Relaxed structures from a DFT study of an O vacancy near the interface of amorphous HfO2 on amorphous In3GaZn2O8

They can include metastable forms and reference structures, such as a clean host or a free molecule. Learned potentials proposed many of the starting structures, and made any amorphous part.

A periodic cell (Ga20Hf80In60O319Zn40), relaxed in HSE06:
519
Lattice="11 11 0 -11 11 0 0 0 26.6804" pbc="T T T"
In 1.731 20.24 0.248
O 4.36 5.779 0.328
In 1.731 9.239 0.274
O 4.348 16.782 0.325
O -5.943 11.032 0.519
O 5.053 11.029 0.542
O -7.513 8.285 0.715
O 3.494 8.288 0.731
Ga 0.854 15.075 0.744
Ga 0.83 4.076 0.756
O -0.492 5.394 0.933
In -1.348 12.825 0.949
O -0.468 16.396 0.895
In -1.36 1.823 0.966
O 0.416 7.785 1.124
Zn -5.913 12.888 1.101
Zn 5.09 12.893 1.103
O 0.428 18.783 1.107
O -3.958 5.307 1.445
Zn -4.085 7.399 1.423
Zn 6.922 7.403 1.426
O -3.962 16.315 1.425
O -3.562 9.675 1.471
O 7.439 9.672 1.47
O -2.135 7.364 1.577
O -2.121 18.358 1.569
In -1.371 9.401 1.802
In -1.381 20.415 1.782
O 0.607 2.582 1.918
O 1.952 5.076 1.948
In -6.131 9.525 1.945
O 0.721 10.208 1.915
In -9.077 11.944 1.895
In 1.919 11.939 1.938
O 0.624 13.593 1.91
O 0.704 21.224 1.871
In 4.867 9.516 1.971
O 1.962 16.059 1.971
In 3.684 6.527 2.109
In 3.675 17.53 2.108
Zn -3.77 11.422 2.285
Zn 7.221 11.406 2.323
In -2.086 16.268 2.319
In -2.091 5.277 2.375
Ga 0.748 6.463 2.41
O -7.427 13.154 2.421
O 3.573 13.161 2.426
Zn -5.049 15.136 2.446
Ga 0.755 17.459 2.383
O -1.746 11.414 2.483
O 9.23 11.42 2.509
O -4.536 13.292 2.507
Zn 5.965 15.13 2.477
O 6.435 13.274 2.562
O -1.811 14.211 2.741
O -1.836 3.207 2.79
O -5.611 7.636 2.759
O 5.402 7.624 2.779
O -7.877 10.416 2.891
O 3.128 10.409 2.944
Zn 3.027 3.822 3.238
O 2.142 7.355 3.273
Zn 3.047 14.821 3.29
O 2.123 18.371 3.264
O 4.618 5.037 3.451
O -5.225 10.72 3.54
O 4.62 16.048 3.453
O 5.791 10.684 3.576
O -0.472 16.921 3.629
O -0.504 6.015 3.664
In 1.555 9.244 3.722
In 1.53 20.272 3.667
Zn -6.798 11.842 3.846
Zn 4.256 11.862 3.816
O -0.722 9.12 3.907
O -0.736 20.106 3.854
In -0.007 3.303 4.009
Zn -3.199 13.439 3.954
Zn 7.771 13.423 4.024
In 0.029 14.388 3.968
O -3.061 16.63 4.227
O 0.636 1.256 4.337
O -3.105 5.639 4.252
O 0.674 12.297 4.31
In -1.037 11.136 4.53
In 9.918 11.098 4.559
In -1.719 18.382 4.634
O 1.828 4.002 4.701
In -5.228 6.602 4.662
In 5.81 6.577 4.674
In -1.759 7.409 4.682
O 1.875 14.98 4.788
O -3.712 8.121 4.866
O 7.332 8.106 4.867
O -2.968 11.685 4.943
O 8 11.674 5.023
In -4.365 9.962 5.307
In 6.638 9.919 5.368
O -7.536 12.304 5.508
O 3.478 12.321 5.467
O -1.201 3.689 5.639
O -1.166 14.617 5.619
O 3.856 6.848 5.734
O -9.104 9.437 5.701
O -3.896 14.101 5.667
O 7.06 14.107 5.727
O 3.819 17.947 5.661
O 1.843 9.172 5.784
Ga -2.852 15.647 5.83
Ga -2.911 4.667 5.865
In 2.61 5.192 6.181
In 1.544 12.201 6.237
In 2.59 16.305 6.227
O 4.703 9.672 6.329
In -9.473 12.037 6.26
O -4.675 5.56 6.362
O -6.23 9.738 6.35
O -4.618 16.519 6.359
O -0.749 18.765 6.412
Ga -7.642 8.526 6.482
O -1.089 7.922 6.573
Ga 3.357 8.401 6.561
O -0.298 11.027 6.556
O 10.624 10.967 6.561
Zn -5.435 14.658 6.832
Ga -6.735 11.44 6.933
Ga 4.261 11.399 6.859
In -3.364 12.438 6.949
Zn 5.5 14.636 6.887
Zn 0.322 9.171 7
In 7.554 12.422 7.05
Zn 0.427 20.17 7.011
O -3.556 10.375 7.191
O 7.253 10.384 7.295
O 3.797 4.06 7.371
O -2.157 5.32 7.447
O -5.411 12.6 7.412
O 5.492 12.61 7.427
O -2.088 16.26 7.421
O 1.062 5.433 7.514
O 3.83 15.306 7.497
O 1.019 16.484 7.522
In -0.453 3.924 7.673
In -0.409 14.925 7.667
Ga -1.544 17.968 7.817
O 0.821 2.205 7.899
Ga -1.858 7.04 7.945
O -8.258 11.275 7.937
O 2.73 11.285 7.85
O 0.872 13.238 7.953
O -1.943 2.321 8.08
O -1.91 13.3 8.08
Zn -4.675 6.116 8.179
Zn -4.395 17.172 8.177
O 2.739 19.166 8.178
O -3.12 18.642 8.334
O 2.865 8.044 8.362
In -0.661 11.595 8.567
In 10.263 11.588 8.572
O -3.453 7.573 8.739
O -4.659 15.239 8.824
O 6.326 15.174 8.813
Zn 1.368 6.696 8.906
O 0.538 9.661 8.943
O 0.425 20.753 8.921
In -4.033 9.644 9.039
Zn 1.534 17.709 9.008
In 6.914 9.35 9.082
O -0.576 7.098 9.323
Zn -8.877 12.955 9.342
In 4.246 4.459 9.404
Zn -5.59 12.337 9.417
Zn 5.378 12.267 9.433
Zn 2.133 13.013 9.422
O -0.485 18.044 9.354
In 2.733 9.899 9.457
In 4.324 15.489 9.549
O 5.758 7.342 9.569
In -8.396 9.783 9.582
O -2.015 10.105 9.643
O 4.942 10.35 9.642
O -5.983 10.406 9.573
O 8.9 10.081 9.703
O -3.728 12.344 9.749
O 7.223 12.428 9.744
In -3.01 3.43 9.796
O -1.006 4.288 9.787
O -5.763 6.518 9.837
In -3.007 14.405 9.759
O -0.996 15.233 9.806
O -7.013 13.463 9.912
O 3.994 13.479 9.919
Ga -0.722 8.859 10.176
Ga -0.701 19.857 10.189
O 2.684 16.598 10.257
O -0.665 1.191 10.529
In 3.916 7.043 10.457
O -0.578 12.146 10.533
O -8.73 11.489 10.744
O 1.639 19.007 10.722
Ga -1.231 5.908 10.828
O 2.362 11.464 10.751
Ga -1.226 16.904 10.773
O 1.807 6.728 10.866
O 1.586 3.104 11.031
In -4.049 7.09 11.039
O -4.296 9.142 11.146
In 3.707 18.24 11.147
O -3.032 5.308 11.196
In -2.528 11.607 11.246
In 8.379 11.595 11.22
O 1.627 13.962 11.19
O -3.028 16.302 11.188
In 7 7.129 11.309
O -1.884 7.694 11.307
O 6.7 9.205 11.3
O -1.886 18.678 11.296
O 3.431 8.917 11.41
In -0.41 3.016 11.613
O -7.35 9.234 11.634
Ga 5.064 10.039 11.596
Ga -5.783 10.172 11.56
In -0.394 14.003 11.602
O -2.5 2.733 11.814
O 0.115 9.416 11.82
Zn -10.32 11.349 11.791
Zn 0.775 11.297 11.813
O -2.476 13.715 11.788
In -7.468 12.93 11.939
In 1.959 4.877 12.037
In 3.588 12.926 11.965
O -0.2 20.601 11.957
In 2.027 15.774 12.115
O -0.228 5.196 12.224
O 5.411 11.837 12.238
O -5.519 11.914 12.248
O 4.03 15.051 12.173
O -0.132 16.267 12.156
O 3.846 4.008 12.278
O 5.212 6.718 12.462
O -5.64 6.782 12.564
In 1.583 8.131 12.66
In 1.306 19.311 12.773
Zn -2.995 15.217 12.908
Zn -2.905 4.249 12.961
O -2.685 10.661 13.045
O -0.163 1.468 13.143
In -1.737 8.739 13.112
O 8.149 10.748 13.085
O -0.137 12.431 13.117
In -1.9 19.824 13.076
O 2.542 17.569 13.208
Ga 4.871 5.086 13.278
Ga 4.973 16.116 13.29
O 2.259 6.36 13.567
O 5.116 9.815 13.623
O -8.372 12.002 13.571
O 2.626 12.012 13.585
O -5.719 9.877 13.716
O -0.203 7.531 13.845
O -4.667 15.109 13.768
O 6.408 15.141 13.816
O 1.162 3.862 13.932
O 1.164 14.91 13.933
O -0.353 18.533 13.851
O -3.364 18.617 13.888
Zn 5.749 7.997 13.96
Zn -5.079 8.058 14.011
O -3.223 7.71 14.059
Hf 6.32 11.391 14.22
Zn -7.605 10.351 14.297
Hf -4.641 11.459 14.257
Hf 0.107 5.616 14.415
Zn 3.324 10.364 14.38
O -1.824 15.62 14.395
Hf -0.043 16.599 14.352
O -1.763 4.673 14.463
O -8.769 8.772 14.63
Zn -1.242 11.676 14.618
Hf 1.171 2.004 14.685
O 2.281 8.729 14.65
Zn 9.731 11.723 14.667
Hf 1.156 13.012 14.686
O 4.318 16.314 15.027
O 4.346 5.319 15.057
O -5.805 12.929 15.103
O 5.239 12.933 15.087
Hf 3.126 18.002 15.342
Hf 3.099 6.953 15.441
O -10.555 10.916 15.377
O 0.463 10.935 15.379
O -2.939 11.46 15.39
O 8.017 11.451 15.426
Zn -2.764 17.719 15.486
Zn -2.67 6.699 15.553
O -0.611 13.425 15.616
O -0.598 2.405 15.666
O 4.891 7.948 15.685
O -6.112 7.994 15.67
Hf -5.192 14.906 15.762
Hf 5.843 14.916 15.779
O 1.465 16.917 15.799
O 1.54 5.78 16.014
O 5.755 10.717 16.121
O -5.138 10.797 16.216
O -8.557 13.367 16.241
O 2.444 13.393 16.215
O -1.015 16.972 16.224
O -0.933 5.996 16.28
O -7.886 10.721 16.267
O 3.066 10.749 16.32
Hf -1.71 3.894 16.426
O -4.046 5.478 16.387
O -3.523 13.811 16.373
O 7.506 13.841 16.403
Hf -1.758 14.877 16.412
O -4.027 16.442 16.364
Hf -9.632 9.748 16.662
Hf 1.339 9.743 16.684
Hf 4.326 12.228 16.827
Hf -6.681 12.219 16.859
O 7.649 7.957 16.998
O -3.357 7.952 17.055
Hf -5.191 8.942 17.201
Hf 5.803 8.933 17.193
O 2.468 18.828 17.246
O 2.469 7.854 17.318
Hf -3.224 11.933 17.321
Hf 7.8 11.962 17.342
O -6.336 14.399 17.338
O 4.658 14.391 17.327
O -0.21 8.316 17.407
O -0.209 19.3 17.37
O 0.112 4.094 17.633
O 0.126 15.115 17.568
Hf 0.63 17.425 17.618
Hf 0.632 6.44 17.719
O -1.543 10.701 17.675
O 9.471 10.705 17.675
Hf 1.999 3.335 17.909
Hf 2.005 14.324 17.901
O -2.362 4.673 18.217
O -2.364 15.664 18.204
O -1.76 2.083 18.287
Hf -3.91 6.032 18.349
O -5.059 12.287 18.339
O 5.934 12.271 18.295
O -1.766 13.092 18.252
Hf -3.915 17.026 18.328
Hf -1.963 19.825 18.318
O -5.689 7.41 18.435
O 5.307 7.39 18.426
Hf -1.975 8.826 18.351
O -6.513 9.914 18.526
O 4.49 9.89 18.53
O -3.788 10.034 18.532
O 7.21 10.031 18.496
O -9.711 10.689 18.466
O 1.266 10.686 18.48
O -7.642 12.911 18.684
O 3.353 12.896 18.669
O 2.17 16.191 18.694
O 2.174 5.17 18.775
O 0.902 2.144 19.148
O 0.885 13.151 19.118
Hf -0.511 0.572 19.238
Hf -0.528 11.58 19.236
O -5.014 15.821 19.314
O 5.974 15.81 19.308
Hf 3.609 8.149 19.389
Hf -7.374 8.165 19.4
Hf -5.762 14.012 19.446
Hf 5.236 13.999 19.432
Hf -0.951 14.691 19.422
Hf -0.961 3.684 19.455
O -0.322 5.874 19.543
O -2.648 7.202 19.505
O -0.312 16.895 19.49
O -2.658 18.206 19.473
O 1.486 7.716 19.766
O 1.518 18.741 19.754
O -0.995 9.509 20.011
Hf -5.109 10.712 20.033
Hf 5.888 10.693 20.021
O -0.976 20.49 19.984
Hf -8.505 11.695 20.089
Hf 2.491 11.682 20.08
O 6.819 13.438 20.5
O -4.18 13.463 20.521
Hf 1.533 16.797 20.62
O 3.634 17.563 20.647
O -1.172 1.946 20.725
O -2.304 4.515 20.741
Hf 1.526 5.781 20.673
O 3.622 6.585 20.681
O -8.281 9.732 20.747
O 2.708 9.718 20.735
O 4.51 12.034 20.715
O -6.487 12.052 20.728
O -1.172 12.964 20.707
O -2.284 15.52 20.722
O -5.933 9.037 20.905
O 5.068 9.037 20.911
O -10.36 11.194 21.006
O 0.636 11.203 21.004
O 0.488 15.01 21.023
O 0.47 4.002 21.066
O 4.31 14.69 21.146
Hf -1.696 17.361 21.119
Hf -1.702 6.352 21.155
Hf 0.699 9.087 21.197
O -6.699 14.707 21.157
Hf 0.71 20.086 21.187
O -3.691 10.648 21.396
O 7.324 10.635 21.367
O -8.695 12.937 21.724
O 2.304 12.935 21.708
O 0.103 6.99 21.907
O 0.11 17.993 21.87
Hf -3.504 14.505 21.999
Hf 7.475 14.482 21.992
Hf 0.322 2.154 22.083
O -2.962 7.621 22.105
Hf 0.323 13.166 22.072
O -2.948 18.62 22.094
Hf 4.399 5.505 22.239
Hf 4.396 16.495 22.221
O -4.586 5.211 22.393
O -4.583 16.225 22.389
O 2.263 16.641 22.522
O 2.264 5.643 22.563
Hf -7.094 9.15 22.598
Hf 3.902 9.145 22.595
Hf 4.153 13.148 22.648
Hf -2.788 9.535 22.67
Hf 8.213 9.535 22.661
Hf -6.84 13.162 22.652
O 1.962 8.574 22.827
O -0.772 9.411 22.804
O 1.97 19.569 22.82
O -0.773 20.414 22.795
O -2.136 5.38 23.091
O -6.784 11.045 23.119
O 4.211 11.038 23.122
O -2.133 16.366 23.071
O -2.117 2.631 23.285
O -6.198 7.379 23.269
O 4.795 7.385 23.282
O -4.798 13.375 23.264
O 6.191 13.356 23.26
O -2.099 13.627 23.281
O 4.047 4.06 23.645
O 4.04 15.052 23.631
O 0.606 0.683 23.723
O 0.602 11.688 23.721
O 0.42 3.252 23.827
Hf -3.73 6.592 23.805
Hf 1.354 6.882 23.84
O 0.433 14.26 23.813
Hf -3.716 17.593 23.799
Hf 1.362 17.869 23.81
O 8.62 10.924 24.249
O -3.709 8.653 24.272
O 7.293 8.652 24.265
O -2.373 10.92 24.255
Hf -1.274 15.225 24.549
Hf -1.282 4.222 24.556
O -7.785 12.836 24.559
O 3.215 12.826 24.558
Hf -0.476 10.257 24.692
Hf -3.454 12.713 24.673
Hf 7.537 12.714 24.681
Hf -0.483 21.26 24.685
O -7.243 9.214 24.848
O -0.059 5.918 24.923
O 3.753 9.211 24.857
O -4.849 11.202 24.936
O 6.143 11.2 24.95
O -0.052 16.921 24.896
O -5.236 5.809 25.005
O 5.776 5.82 25
O 2.823 17.317 25.038
O 2.817 6.32 25.063
O 0.602 8.517 25.25
O 0.594 19.515 25.233
Hf 1.172 1.911 25.258
Hf -6.858 11.132 25.256
Hf 4.136 11.124 25.27
Hf 1.179 12.911 25.253
O -2.957 3.516 25.495
O -2.582 6.258 25.495
O -2.951 14.517 25.488
O -2.562 17.255 25.478
Hf 3.85 4.346 25.61
Hf -6.5 7.403 25.589
Hf 4.506 7.402 25.59
Hf 3.87 15.347 25.599
Hf -3.689 9.904 26.076
Hf 7.307 9.902 26.076
O -0.148 0.584 26.191
O -0.404 3.131 26.218
O -1.687 9.159 26.223
O -0.137 11.579 26.196
O -0.391 14.127 26.204
O -1.689 20.161 26.217
O 2.167 3.512 26.286
Zn -4.226 4.705 26.318
O 2.18 14.523 26.267
Zn -4.238 15.693 26.302
Hf -0.968 7.116 26.375
O -5.727 14.198 26.4
O 5.286 14.19 26.396
Hf -0.95 18.122 26.352
O -8.613 11.297 26.491
O 2.391 11.297 26.513
O -4.946 8.313 26.561
O 6.058 8.312 26.563
O -3.038 11.972 26.632
O 7.96 11.971 26.636
